Relaxed structures from a DFT study of CH3NC adsorbed on Si/Ti-terminated C54-TiSi2(131) (axes a < b < c)

They can include metastable forms and reference structures, such as a clean host or a free molecule. Learned potentials proposed many of the starting structures, and made any amorphous part.

A slab (C2H3NSi48Ti24), relaxed in rev-vdW-DF2 with the first 36 atoms held:
78
Lattice="11.2998 0 0 -0.3276 9.7828 0 0 0 25" pbc="T T F"
Ti 2.534 0.134 6.02
Si -0.004 1.211 6
Si 8.731 2.317 6.04
Ti 6.192 3.394 6.02
Si 3.653 4.472 6
Si 1.088 5.578 6.04
Ti 9.849 6.655 6.02
Si 7.311 7.733 6
Si 4.746 8.839 6.04
Si 6.667 0.95 6.575
Si 4.103 2.057 6.615
Ti 1.564 3.134 6.596
Si 10.325 4.211 6.575
Si 7.76 5.317 6.615
Ti 5.221 6.395 6.596
Si 2.682 7.472 6.575
Si 0.117 8.578 6.615
Ti 8.879 9.656 6.596
Si 4.083 0.167 8.302
Si 1.518 1.274 8.342
Ti 10.279 2.351 8.322
Si 7.74 3.428 8.302
Si 5.175 4.535 8.342
Ti 2.636 5.612 8.322
Si 0.098 6.689 8.302
Si 8.832 7.796 8.342
Ti 6.294 8.873 8.322
Si 8.189 1.013 8.918
Ti 5.651 2.09 8.898
Si 3.112 3.168 8.878
Si 0.547 4.274 8.918
Ti 9.308 5.351 8.898
Si 6.769 6.428 8.878
Si 4.204 7.535 8.918
Ti 1.666 8.612 8.898
Si 10.427 9.69 8.878
Si 0.518 2.389 10.62
Si 4.168 5.66 10.626
Si 7.836 8.901 10.624
Si 5.595 0.249 10.667
Ti 3.037 1.327 10.659
Si 9.252 3.518 10.691
Ti 6.702 4.592 10.678
Si 1.615 6.778 10.683
Ti 10.362 7.845 10.675
Ti 9.742 1.036 11.187
Si 7.202 2.139 11.158
Si 4.589 3.275 11.249
Ti 2.085 4.302 11.202
Si 10.882 5.404 11.183
Ti 5.738 7.563 11.227
Si 3.241 8.667 11.188
Si 8.263 6.511 11.302
Si 0.624 9.782 11.281
Si 4.607 1.294 12.82
Ti 10.809 3.542 12.889
Si 8.33 4.524 12.936
Ti 3.157 6.803 12.9
Si 0.697 7.789 12.897
Si 9.324 8.966 12.932
Ti 7.148 0.358 12.98
Si 1.987 2.473 12.987
Si 5.632 5.722 12.959
Ti 2.215 9.775 13.448
Si 0.03 1.03 13.479
Si 8.949 2.031 13.49
Ti 6.171 3.215 13.546
Si 3.588 4.307 13.475
Si 1.108 5.364 13.538
Ti 9.861 6.514 13.457
Si 7.302 7.554 13.484
Si 4.731 8.68 13.531
C 7.256 1.583 14.563
N 6.837 2.583 15.325
H 8.513 3.256 16.401
C 7.443 3.027 16.566
H 6.931 3.929 16.923
H 7.372 2.238 17.331

A slab (C2H3NSi48Ti24), relaxed in rev-vdW-DF2 with the first 36 atoms held:
78
Lattice="11.2998 0 0 -0.3276 9.7828 0 0 0 25" pbc="T T F"
Ti 2.534 0.134 6.02
Si -0.004 1.211 6
Si 8.731 2.317 6.04
Ti 6.192 3.394 6.02
Si 3.653 4.472 6
Si 1.088 5.578 6.04
Ti 9.849 6.655 6.02
Si 7.311 7.733 6
Si 4.746 8.839 6.04
Si 6.667 0.95 6.575
Si 4.103 2.057 6.615
Ti 1.564 3.134 6.596
Si 10.325 4.211 6.575
Si 7.76 5.317 6.615
Ti 5.221 6.395 6.596
Si 2.682 7.472 6.575
Si 0.117 8.578 6.615
Ti 8.879 9.656 6.596
Si 4.083 0.167 8.302
Si 1.518 1.274 8.342
Ti 10.279 2.351 8.322
Si 7.74 3.428 8.302
Si 5.175 4.535 8.342
Ti 2.636 5.612 8.322
Si 0.098 6.689 8.302
Si 8.832 7.796 8.342
Ti 6.294 8.873 8.322
Si 8.189 1.013 8.918
Ti 5.651 2.09 8.898
Si 3.112 3.168 8.878
Si 0.547 4.274 8.918
Ti 9.308 5.351 8.898
Si 6.769 6.428 8.878
Si 4.204 7.535 8.918
Ti 1.666 8.612 8.898
Si 10.427 9.69 8.878
Ti 3.062 1.313 10.649
Si 0.482 2.444 10.607
Si 4.182 5.637 10.646
Si 1.698 6.704 10.607
Ti 10.332 7.833 10.62
Si 7.841 8.919 10.624
Si 5.604 0.257 10.695
Si 9.234 3.54 10.706
Ti 6.687 4.607 10.723
Si 0.908 0.111 11.216
Ti 9.725 1.061 11.227
Si 7.22 2.157 11.195
Ti 2.087 4.277 11.24
Si 10.904 5.391 11.194
Ti 5.769 7.558 11.176
Si 3.253 8.659 11.211
Si 4.593 3.237 11.296
Si 8.273 6.524 11.314
Si 0.626 7.892 12.441
Ti 7.154 0.274 12.885
Si 1.981 2.368 12.925
Ti 10.801 3.529 12.908
Si 4.644 1.251 12.978
Si 8.358 4.582 12.982
Si 5.583 5.777 13.025
Si 9.326 8.978 12.984
Ti 3 6.884 13.064
Si 11.253 1.039 13.541
Si 8.708 2.154 13.525
Ti 6.182 3.282 13.455
Si 3.579 4.288 13.535
Ti 10.05 6.539 13.478
Si 7.298 7.566 13.514
Si 4.87 8.574 13.505
Ti 2.194 9.628 13.499
Si 1.209 5.078 13.891
C 0.934 6.998 14.072
N 1.866 7.896 14.674
C 2.19 7.689 16.089
H 2.433 6.632 16.295
H 3.063 8.303 16.359
H 1.332 7.981 16.719

A slab (C2H3NSi48Ti24), relaxed in rev-vdW-DF2 with the first 36 atoms held:
78
Lattice="11.2998 0 0 -0.3276 9.7828 0 0 0 25" pbc="T T F"
Ti 2.534 0.134 6.02
Si -0.004 1.211 6
Si 8.731 2.317 6.04
Ti 6.192 3.394 6.02
Si 3.653 4.472 6
Si 1.088 5.578 6.04
Ti 9.849 6.655 6.02
Si 7.311 7.733 6
Si 4.746 8.839 6.04
Si 6.667 0.95 6.575
Si 4.103 2.057 6.615
Ti 1.564 3.134 6.596
Si 10.325 4.211 6.575
Si 7.76 5.317 6.615
Ti 5.221 6.395 6.596
Si 2.682 7.472 6.575
Si 0.117 8.578 6.615
Ti 8.879 9.656 6.596
Si 4.083 0.167 8.302
Si 1.518 1.274 8.342
Ti 10.279 2.351 8.322
Si 7.74 3.428 8.302
Si 5.175 4.535 8.342
Ti 2.636 5.612 8.322
Si 0.098 6.689 8.302
Si 8.832 7.796 8.342
Ti 6.294 8.873 8.322
Si 8.189 1.013 8.918
Ti 5.651 2.09 8.898
Si 3.112 3.168 8.878
Si 0.547 4.274 8.918
Ti 9.308 5.351 8.898
Si 6.769 6.428 8.878
Si 4.204 7.535 8.918
Ti 1.666 8.612 8.898
Si 10.427 9.69 8.878
Si 0.511 2.399 10.626
Si 4.179 5.64 10.624
Si 7.832 8.91 10.62
Si 5.594 0.257 10.691
Ti 3.045 1.33 10.678
Si 9.258 3.517 10.683
Ti 6.705 4.584 10.674
Si 1.61 6.771 10.667
Ti 10.352 7.849 10.659
Si 0.931 0.014 11.249
Ti 9.727 1.042 11.202
Si 7.225 2.143 11.183
Ti 2.081 4.302 11.229
Si 10.884 5.406 11.188
Ti 5.757 7.557 11.187
Si 3.216 8.661 11.159
Si 4.606 3.251 11.303
Si 8.267 6.521 11.28
Si 0.622 7.816 12.82
Ti 7.152 0.281 12.889
Si 4.673 1.263 12.936
Ti 10.8 3.542 12.9
Si 8.339 4.528 12.896
Si 5.666 5.705 12.931
Si 1.975 2.459 12.959
Ti 3.163 6.88 12.981
Si 9.302 8.995 12.987
Ti 9.857 6.514 13.448
Si 11.23 1.046 13.475
Si 8.75 2.103 13.538
Ti 6.203 3.253 13.457
Si 3.646 4.293 13.485
Si 1.072 5.421 13.532
Si 7.345 7.552 13.478
Si 4.962 8.554 13.49
Ti 2.186 9.736 13.546
C 3.269 8.103 14.564
N 2.85 9.103 15.326
H 4.527 9.768 16.407
C 3.454 9.545 16.569
H 3.273 0.666 16.925
H 3.378 8.754 17.333

A slab (C2H3NSi48Ti24), relaxed in rev-vdW-DF2 with the first 36 atoms held:
78
Lattice="11.2998 0 0 -0.3276 9.7828 0 0 0 25" pbc="T T F"
Ti 2.534 0.134 6.02
Si -0.004 1.211 6
Si 8.731 2.317 6.04
Ti 6.192 3.394 6.02
Si 3.653 4.472 6
Si 1.088 5.578 6.04
Ti 9.849 6.655 6.02
Si 7.311 7.733 6
Si 4.746 8.839 6.04
Si 6.667 0.95 6.575
Si 4.103 2.057 6.615
Ti 1.564 3.134 6.596
Si 10.325 4.211 6.575
Si 7.76 5.317 6.615
Ti 5.221 6.395 6.596
Si 2.682 7.472 6.575
Si 0.117 8.578 6.615
Ti 8.879 9.656 6.596
Si 4.083 0.167 8.302
Si 1.518 1.274 8.342
Ti 10.279 2.351 8.322
Si 7.74 3.428 8.302
Si 5.175 4.535 8.342
Ti 2.636 5.612 8.322
Si 0.098 6.689 8.302
Si 8.832 7.796 8.342
Ti 6.294 8.873 8.322
Si 8.189 1.013 8.918
Ti 5.651 2.09 8.898
Si 3.112 3.168 8.878
Si 0.547 4.274 8.918
Ti 9.308 5.351 8.898
Si 6.769 6.428 8.878
Si 4.204 7.535 8.918
Ti 1.666 8.612 8.898
Si 10.427 9.69 8.878
Si 5.646 0.205 10.593
Ti 3.049 1.299 10.612
Si 0.494 2.393 10.581
Si 4.167 5.65 10.626
Si 7.846 8.895 10.614
Si 9.246 3.534 10.702
Ti 6.701 4.594 10.676
Si 1.606 6.794 10.713
Ti 10.364 7.85 10.683
Ti 9.728 1.046 11.236
Si 7.234 2.152 11.18
Si 10.878 5.411 11.194
Ti 5.743 7.554 11.232
Si 3.25 8.67 11.203
Si 0.951 0.012 11.277
Si 4.595 3.241 11.286
Ti 2.086 4.298 11.259
Si 8.274 6.51 11.282
Si 4.756 1.186 12.748
Ti 7.144 0.254 12.862
Si 1.865 2.428 12.876
Ti 10.779 3.534 12.902
Ti 3.144 6.834 12.928
Si 8.303 4.532 12.981
Si 5.678 5.733 13.014
Si 0.693 7.849 12.977
Si 9.317 8.976 12.973
Si 3.633 4.408 13.381
Ti 2.621 0.155 13.513
Si 11.23 1.063 13.533
Si 8.673 2.145 13.531
Ti 6.123 3.223 13.467
Si 1.034 5.441 13.53
Ti 9.854 6.524 13.462
Si 7.291 7.574 13.504
Si 4.804 8.608 13.608
C 3.461 1.849 14.174
N 4.088 3.071 14.611
C 3.962 3.365 16.059
H 4.436 4.337 16.266
H 2.901 3.411 16.354
H 4.462 2.574 16.635
